Relaxed structures: amorphous Zr64Si20Hf16 oxide

A learned potential made each cell by melting and quenching, and DFT then relaxed it at 0 K.

A cell of the glass, with its volume free (Hf5O66Si7Zr21), relaxed in r2SCAN+rVV10:
99
Lattice="10.7447 0 0 0 10.7447 0 0 0 10.7447" pbc="T T T"
O 6.46 0.39 0.074
Si 2.656 1.354 0.054
Si 1.023 7.335 0.057
Zr 10.392 10.584 0.185
O 8.467 5.819 0.296
O 1.153 1.575 0.602
O 2.403 6.861 0.769
Zr 3.612 4.91 0.878
O 3.515 0.464 1.106
O 7.491 2.983 1.258
O 10.741 6.984 1.29
O 1.659 4.444 1.363
O 6.902 7.685 1.355
O 4.599 9.006 1.362
O 4.677 3.425 1.712
O 9.108 0.48 1.777
Zr 7.163 1.094 1.844
O 9.908 3.604 1.765
O 0.728 10.019 1.976
Zr 8.723 6.906 2.065
Si 5.873 8.531 2.292
Zr 2.652 9.493 2.266
Zr 0.974 2.809 2.429
Zr 1.374 6.071 2.734
O 7.097 5.338 2.777
O 3.511 5.583 2.798
O 9.156 8.598 2.891
Si 4.458 2.571 3.05
O 6.595 9.851 2.962
O 5.444 1.267 3.063
Zr 8.412 3.895 3.134
O 2.88 2.165 3.236
O 2.126 7.888 3.297
O 9.768 5.778 3.432
Hf 9.916 10.311 3.427
O 5.212 7.666 3.464
O 7.985 1.983 3.713
O 0.368 1.418 3.764
O 1.214 4.284 3.951
Hf 5.335 5.722 3.983
O 2.86 10.133 4.092
O 5.045 3.528 4.27
Zr 5.946 10.667 4.881
O 1.171 6.543 5.044
O 0.402 9.75 4.955
O 9.161 3.868 5.059
O 6.84 6.225 5.126
O 8.663 10.562 5.087
Zr 2.012 1.078 5.19
Zr 1.962 8.527 5.374
O 4.316 0.897 5.481
Zr 9.991 5.792 5.519
Zr 2.289 4.8 5.648
O 4.03 5.591 5.595
O 9.344 7.682 5.646
Zr 8.672 1.896 5.73
O 2.754 2.89 5.888
O 6.673 1.401 6.011
O 6.088 8.973 6.051
Zr 5.016 2.715 6.238
O 10.652 1.345 6.345
Hf 7.509 7.424 6.458
O 6.581 3.931 6.671
Zr 9.86 9.783 6.723
O 2.193 10.592 6.712
O 3.324 8.28 6.824
O 0.695 5.074 7.109
O 8.596 5.693 7.155
O 0.689 8.502 7.192
O 8.873 3.101 7.524
Si 7.793 4.331 7.623
O 8.691 0.599 7.679
Hf 5.043 8.518 7.836
O 8.326 8.859 7.777
O 6.23 6.862 7.988
O 4.326 3.093 8.073
O 1.665 2.426 8.344
Zr 10.45 1.957 8.352
Zr 1.97 9.525 8.407
O 5.545 10.453 8.378
Si 2.95 3.227 8.836
Si 0.825 5.113 8.752
O 0.245 10.73 8.822
O 2.437 4.79 9.025
Zr 7.584 10.307 9.077
O 7.433 4.494 9.207
O 3.639 8.7 9.335
O 10.537 4.038 9.405
O 0.609 6.558 9.432
O 2.982 0.416 9.509
O 6.211 8.611 9.758
O 9.328 1.72 10.108
Zr 6.73 6.598 10.081
Hf 4.72 10.132 10.342
O 3.256 2.842 10.425
O 1.074 8.914 10.401
O 8.873 9.524 10.391
Zr 8.816 3.731 10.646
O 5.101 5.816 10.635

A cell of the glass, with its volume free (Hf6O66Si6Zr21), relaxed in r2SCAN+rVV10:
99
Lattice="10.6954 0 0 0 10.6954 0 0 0 10.6954" pbc="T T T"
O 5.535 8.401 0.19
O 2.139 0.979 0.33
O 0.406 7.437 0.282
O 10.574 10.128 0.28
O 0.319 3.181 0.383
O 5.216 1.588 0.532
O 3.109 6.6 0.597
O 8.239 9.033 0.687
O 3.281 3.853 1.012
O 8.791 1.287 1.107
Zr 7.323 5.284 1.236
O 2.644 8.959 1.156
O 6.858 3.367 1.455
O 1.095 5.241 1.59
Zr 4.648 7.367 1.657
O 9.244 5.435 1.867
Zr 4.867 2.994 2.012
Zr 1.519 3.244 2.039
Hf 9.299 10.27 2.031
Zr 1.341 7.196 2.128
Zr 1.974 10.634 2.138
O 0.478 1.313 2.434
O 6.504 6.786 2.392
O 3.224 1.75 2.505
O 7.166 10.415 2.845
O 5.041 8.929 2.901
O 0.492 9.339 2.9
O 4.438 4.673 3.233
O 3.075 7.264 3.233
O 8.906 8.515 3.209
O 10.598 3.786 3.435
Si 9.935 5.282 3.363
O 5.532 1.939 3.638
Zr 6.946 8.497 3.648
O 0.185 6.556 3.669
O 9.261 0.504 3.949
O 2.932 10.31 3.986
O 1.855 2.461 4.374
O 8.718 5.254 4.445
Zr 7.153 0.909 4.478
Hf 3.654 1.47 4.55
Hf 10.655 1.939 4.525
Hf 3.817 8.583 4.511
Si 4.696 4.779 4.826
Zr 10.004 9.241 4.828
O 8.061 2.747 4.898
O 6.299 4.883 4.998
O 5.68 7.985 5.214
Si 7.755 4.309 5.315
O 7.799 9.625 5.349
O 5.282 0.283 5.502
O 4.278 3.335 5.515
O 0.379 0.24 5.65
O 3.988 5.993 5.654
O 9.115 7.528 5.912
O 0.937 8.514 5.85
O 10.234 2.77 6.392
O 2.941 1.069 6.472
O 0.268 5.317 6.524
O 3.4 8.766 6.501
O 7.231 1.023 6.854
O 7.871 4.319 6.962
Si 5.775 0.235 7.078
Zr 0.026 7.165 7.089
Zr 4.661 7.268 7.097
Hf 7.711 8.443 7.113
Zr 1.711 10.196 7.1
O 1.904 3.565 7.328
Si 0.36 3.91 7.282
Zr 3.664 2.833 7.422
O 6.603 6.703 7.507
O 5.917 9.391 7.534
Zr 8.543 2.402 7.666
O 9.465 9.207 7.789
O 4.938 1.186 8.101
O 4.782 4.58 8.174
O 0.957 0.758 8.49
O 1.057 8.511 8.511
O 10.172 3.754 8.655
Zr 6.717 5.053 8.75
O 3.714 6.949 8.819
O 9.879 6.681 8.884
O 7.109 3.04 9.056
O 3.257 9.863 9.139
O 8.958 1.293 9.244
O 7.657 8.255 9.226
O 3.352 2.783 9.412
O 1.603 5.361 9.473
Zr 9.749 8.571 9.734
Hf 3.844 0.919 9.942
Zr 3.501 4.945 9.943
Zr 2.482 8.171 9.895
O 6.615 10.622 9.991
Zr 0.13 1.317 10.183
O 8.241 5.261 10.178
Zr 10.566 5.216 10.419
Si 6.899 9.097 10.401
O 5.605 5.43 10.631
Zr 7.278 1.721 10.655

A cell of the glass, with its volume free (Hf5O68Si7Zr22), relaxed in r2SCAN+rVV10:
102
Lattice="10.9902 0 0 0 10.9902 0 0 0 10.9902" pbc="T T T"
O 6.997 2.927 0.006
Hf 1.776 0.261 0.094
O 5.874 0.517 0.305
O 0.596 2.076 0.331
O 1.566 8.05 0.36
O 7.76 8.138 0.415
Zr 4.535 2.217 0.524
Zr 9.881 5.502 0.625
O 3.744 6.503 0.745
O 5.63 4.826 0.802
O 0.818 5.359 0.761
O 3.126 3.72 0.91
Zr 5.95 6.952 0.87
O 8.9 0.961 1.122
Zr 4.715 10.07 1.216
O 3.434 0.754 1.335
O 9.246 3.707 1.54
Si 2.632 7.485 1.456
O 7.797 5.946 1.603
O 0.784 0.125 1.848
O 9.76 9.194 1.885
Zr 10.403 2.002 2.012
Zr 7.253 3.802 1.985
O 3.397 8.766 2.195
O 5.246 2.767 2.322
Hf 8.337 7.936 2.31
O 6.32 8.695 2.276
Zr 4.062 4.975 2.364
O 10.045 6.607 2.492
O 2.136 6.499 2.694
O 0.561 3.49 2.888
O 4.958 6.74 2.983
Zr 10.846 10.004 3.229
O 7.607 2.209 3.331
O 5.072 10.649 3.377
O 6.28 4.727 3.578
O 10.242 0.972 3.844
O 3.071 4.074 3.773
Hf 5.82 1.542 3.893
Zr 0.44 6.617 3.881
Zr 4.977 8.533 3.998
Si 1.56 3.688 4.122
O 0.749 8.495 4.143
O 7.431 7.172 4.207
O 9.064 9.689 4.423
Si 6.681 5.786 4.706
O 1.611 2.298 4.936
O 0.932 4.915 5.081
Zr 8.978 0.785 5.412
O 5.344 2.754 5.364
O 9.773 6.887 5.417
O 3.501 8.461 5.402
O 6.913 0.774 5.512
O 6.321 9.109 5.558
O 7.801 5.019 5.698
O 5.464 6.286 5.671
Zr 8.244 8.504 5.779
O 1.964 10.486 6.061
O 8.731 2.499 6.474
Si 8.989 5.905 6.479
Zr 1.519 1.356 6.572
O 3.153 5.338 6.562
Si 2.911 9.332 6.626
O 10.571 0.547 6.774
Zr 6.708 2.857 6.791
Si 4.626 5.794 7.013
O 8.368 10.232 6.957
O 10.066 5 7.221
Zr 6.232 10.55 7.169
Zr 1.357 4.935 7.28
O 3.275 1.969 7.419
O 8.148 7.02 7.353
O 4.243 10.065 7.36
O 0.624 2.956 7.61
O 5.496 4.532 7.63
O 2.334 8.646 8.013
O 6.454 1.334 8.103
O 4.537 6.91 8.178
Hf 9.697 3.238 8.329
O 10.023 8.624 8.334
O 7.783 3.882 8.501
Hf 9.921 10.631 8.508
O 1.095 6.338 8.583
O 6.341 9.07 8.55
Si 3.364 2.705 8.816
O 2.508 4.102 8.941
Zr 4.323 8.709 9.062
O 9.298 1.485 9.218
Zr 0.64 8.006 9.489
Zr 8.142 8.05 9.451
O 4.782 3.001 9.554
Zr 6.292 4.472 9.659
O 0.572 10.35 9.665
O 8.386 10.131 9.759
O 6.794 6.379 9.907
O 2.711 1.796 10.008
O 10.376 4.166 9.975
O 9.877 7.061 10.285
O 3.335 10.042 10.432
Zr 7.778 0.955 10.591
Zr 1.429 3.818 10.751
O 5.198 8.533 10.875

A cell of the glass, with its volume free (Hf5O66Si7Zr21), relaxed in r2SCAN+rVV10:
99
Lattice="10.7607 0 0 0 10.7607 0 0 0 10.7607" pbc="T T T"
Hf 8.41 4.524 0.16
Zr 3.085 9.871 0.279
O 5.162 10.579 0.365
Si 1.932 2.223 0.561
O 9.283 8.003 0.836
O 2.872 3.489 0.893
Zr 5.872 7.119 0.903
O 3.978 8.124 0.905
O 1.177 7.055 1.017
O 9.984 0.179 1.147
O 5.679 2.601 1.126
O 8.596 2.708 1.224
O 6.74 5.231 1.16
O 2.485 0.845 1.268
O 0.488 2.381 1.339
Hf 4.63 4.268 1.363
O 9.873 5.014 1.555
O 6.714 8.854 1.617
Si 5.907 10.259 1.792
O 7.137 0.571 1.884
Zr 8.699 9.653 2.041
Zr 10.305 6.881 2.127
Zr 2.655 7.471 2.407
Zr 0.8 0.078 2.619
O 4.35 6.034 2.599
O 2.356 9.431 2.591
Hf 7.087 2.585 2.7
Zr 10.164 3.293 2.936
O 10.491 9.118 2.875
O 4.858 10.266 2.944
O 5.383 3.649 3.233
O 8.286 4.096 3.454
O 10.017 1.251 3.611
O 1.12 6.703 3.692
O 1.068 3.644 3.809
O 7.94 9.547 3.852
O 9.422 6.728 4.053
Si 4.779 6.623 4.186
O 6.285 7.164 4.154
O 3.7 7.862 4.173
O 1.892 0.755 4.252
O 7.19 1.764 4.495
Zr 3.629 10.269 4.504
Si 0.059 6.959 4.936
O 4.504 1.17 5.039
Zr 5.032 3.064 5.14
O 9.78 3.199 5.319
Zr 8.538 5.12 5.293
O 4.405 5.509 5.292
Zr 8.912 1.249 5.449
O 3.067 3.397 5.438
Hf 7.124 8.685 5.412
Hf 1.255 2.455 5.455
O 0.353 8.433 5.552
O 5.226 9.375 5.749
O 6.811 4.163 5.755
O 10.57 5.824 6.058
O 8.509 10.146 6.241
O 7.921 7.018 6.276
O 2.697 9.627 6.43
O 0.292 0.999 6.53
O 2.242 7.03 6.545
Zr 2.739 5.124 6.554
Si 1.56 8.465 6.658
O 1.181 3.84 7.12
O 8.097 1.76 7.335
O 5.18 2.846 7.25
O 2.866 1.484 7.413
O 8.647 4.83 7.424
Zr 7.118 3.506 7.698
O 6.759 8.891 7.739
Zr 4.678 9.318 7.721
Si 4.301 1.738 8.086
O 0.917 8.944 8.067
Zr 1.343 0.291 8.196
O 5.453 0.501 8.23
Zr 10.541 4.814 8.227
Zr 8.292 10.35 8.232
O 3.616 4.963 8.257
O 6.178 5.505 8.345
Zr 7.722 6.989 8.357
O 4.396 7.487 8.477
O 9.116 8.537 8.806
O 10.149 0.31 8.891
Si 4.703 5.946 8.932
O 0.764 6.329 8.955
O 3.234 10.133 9.058
O 4.299 2.225 9.626
O 7.123 3.295 9.727
O 9.891 3.507 9.683
O 9.003 5.992 9.659
O 1.335 1.721 9.863
Zr 0.048 7.967 9.854
O 7.904 0.623 9.97
O 6.627 7.512 10.007
Zr 6.096 1.505 10.293
Zr 9.848 1.574 10.471
O 4.585 5.676 10.561
O 1.192 9.442 10.614

A cell of the glass, with its volume free (Hf6O66Si6Zr21), relaxed in r2SCAN+rVV10:
99
Lattice="10.7669 0 0 0 10.7669 0 0 0 10.7669" pbc="T T T"
O 1.178 0.089 0.085
Zr 2.065 4.71 0.053
Zr 5.763 4.308 0.402
O 2.79 6.527 0.44
O 9.907 2.537 0.462
Zr 3.347 10.557 0.475
O 7.829 5.273 0.754
Zr 0.19 9.242 1.066
O 6.989 0.587 1.204
O 2.81 1.662 1.266
Hf 0.784 1.66 1.407
Zr 9.484 4.307 1.476
O 5.493 5.982 1.606
Zr 7.248 7.109 1.554
O 0.981 3.849 1.693
O 9.091 8.11 1.673
O 2.503 9.23 1.768
O 4.868 3.481 2.101
O 10.664 0.04 2.204
O 4.49 0.159 2.275
O 0.676 7.732 2.535
O 8.429 3.261 2.697
O 2.731 5.705 2.914
Zr 6.363 0.024 3.001
Hf 3.788 1.938 3.046
O 6.533 8.659 2.954
O 10.336 5.408 3.082
Zr 2.58 7.813 3.139
Zr 4.722 5.123 3.383
O 7.925 6.42 3.38
O 1.658 2.116 3.454
Hf 9.719 7.399 3.493
Zr 1.303 4.52 3.696
O 8.187 0.585 3.905
O 4.537 7.202 3.889
O 5.758 1.78 3.955
O 3.6 3.683 4.401
Si 5.728 8.228 4.36
Zr 7.68 2.728 4.467
O 6.305 4.53 4.472
O 9.922 9.201 4.551
O 5.03 9.653 4.684
O 2.109 8.735 4.876
Si 9.308 10.671 4.922
O 3.494 1.131 5.124
O 10.433 1.035 5.165
O 0.993 3.664 5.448
Hf 7.797 5.819 5.386
O 1.548 6.148 5.376
Hf 1.474 1.739 5.531
O 8.698 4.036 5.508
O 9.566 6.862 5.499
O 6.591 7.533 5.489
Zr 4.651 2.839 6.083
Zr 3.39 9.883 6.091
O 6.65 2.576 6.317
Zr 0.484 7.889 6.306
O 8.382 10.613 6.263
O 1.797 0.141 6.766
O 4.236 4.961 6.832
Zr 1.846 4.874 6.981
O 6.775 5.392 7.114
O 2.782 2.738 7.159
O 4.881 10.019 7.393
O 10.431 9.251 7.497
O 2.303 8.476 7.562
O 0.433 3.794 7.808
Si 5.323 5.708 7.818
O 0.21 6.344 7.773
O 5.136 2.667 8.134
Zr 7.145 3.428 8.137
Zr 8.823 10.72 8.145
O 4.9 7.223 8.233
O 8.521 2.008 8.289
O 7.82 8.748 8.274
O 10.632 0.868 8.587
O 8.896 4.549 8.699
Zr 1.187 10.116 8.692
Zr 5.804 9.109 8.801
O 2.491 5.536 8.863
Si 10.016 5.724 8.959
O 2.945 0.329 9.161
Hf 3.432 2.258 9.162
Zr 10.301 2.805 9.168
O 5.798 5.009 9.245
O 6.96 0.133 9.348
Zr 2.96 7.459 9.463
O 9.27 6.972 9.647
Si 8.487 8.343 9.721
O 1.559 2.764 9.957
O 1.341 8.518 10.048
O 9.486 9.565 10.127
O 4.32 8.955 10.202
O 6.898 2.73 10.311
O 0.016 5.042 10.266
Si 6.478 1.146 10.547
O 4.858 1.15 10.471
O 3.876 3.802 10.498
O 7.084 8.174 10.563

A cell of the glass, with its volume free (Hf5O68Si7Zr22), relaxed in r2SCAN+rVV10:
102
Lattice="10.7991 0 0 0 10.7991 0 0 0 10.7991" pbc="T T T"
O 5.365 3.276 0.112
Zr 5.22 9.182 0.075
O 1.791 3.081 0.174
Zr 1.234 9.643 0.155
O 0.65 7.492 0.312
O 4.963 7.145 0.522
Si 3.371 6.995 0.554
O 2.991 8.589 0.739
Zr 1.146 4.981 0.919
O 7.684 6.288 0.885
O 7.092 9.754 0.9
O 8.622 3.31 0.952
Si 9.177 1.826 1.185
O 10.195 9.741 1.202
O 4.64 10.343 1.595
O 10.732 1.711 1.678
Si 5.384 3.242 1.74
O 2.732 6.042 1.724
O 1.859 0.025 1.805
O 6.009 1.795 2.079
O 10.384 5.403 2.131
Zr 8.359 4.911 2.155
Zr 2.246 2.057 2.34
O 3.891 3.588 2.323
O 8.459 0.92 2.383
O 6.343 4.326 2.563
Zr 6.443 10.761 2.559
O 1.42 3.881 2.717
Zr 10.584 0.012 2.962
Zr 3.296 9.767 3.212
O 3.659 1.168 3.4
O 5.378 9.06 3.396
Zr 3.581 5.696 3.626
O 9.247 3.349 3.657
O 3.024 7.692 3.745
O 1.066 9.376 3.76
O 8.053 5.72 4.029
O 5.495 6.56 4.017
O 1.032 1.465 4.094
Hf 0.086 4.46 4.119
Si 5.951 8.067 4.532
O 9.356 0.107 4.582
O 7.587 8.352 4.621
O 6.674 0.217 4.655
Zr 8.022 1.955 4.711
O 6.042 2.639 4.661
Hf 6.401 4.684 4.748
O 1.909 5.586 4.66
O 10.41 6.351 4.733
Zr 1.215 7.642 4.792
O 3.694 10.231 5.108
O 4.375 4.614 5.188
Zr 4.66 1.155 5.303
Hf 8.681 6.866 5.711
O 7.876 3.69 5.867
O 2.998 2.417 6.023
O 0.238 3.535 5.992
O 5.393 8.315 6.033
O 10.104 8.589 6.045
Zr 1.143 1.622 6.109
Zr 8.367 9.998 6.149
O 6.826 5.898 6.406
O 8.091 1.223 6.587
O 1.999 8.084 6.551
O 1.989 0.017 7.1
O 10.33 0.335 7.052
Zr 3.711 4.159 7.062
O 9.294 5.611 7.218
O 7.857 8.184 7.151
O 4.861 0.861 7.324
O 4.368 6.123 7.598
Zr 0.541 9.366 7.584
O 5.538 3.684 7.716
O 2.007 5.128 7.656
Zr 6.041 7.433 7.703
Hf 7.571 4.24 7.757
Hf 0.052 4.559 7.831
Zr 2.713 7.071 8.224
Zr 3.597 10.409 8.315
O 0.823 2.491 8.433
O 9.321 3.425 8.431
O 0.435 7.179 8.377
Zr 9.108 1.392 8.458
O 8.144 10.352 8.544
O 4.488 8.556 8.695
O 7.281 2.343 8.817
O 3.365 2.778 8.823
O 2.106 8.993 9.031
O 7.082 5.807 9.051
Zr 5.388 2.164 9.236
O 10.565 9.785 9.445
Si 1.998 2.244 9.557
O 4.908 0.191 9.812
O 6.857 8.208 9.781
O 2.181 0.642 9.854
Si 10.663 6.891 9.855
O 9.122 7.447 9.925
O 10.756 5.241 9.96
O 2.703 6.201 10.103
Si 7.597 6.801 10.197
Zr 8.671 9.657 10.34
O 9.017 0.993 10.559
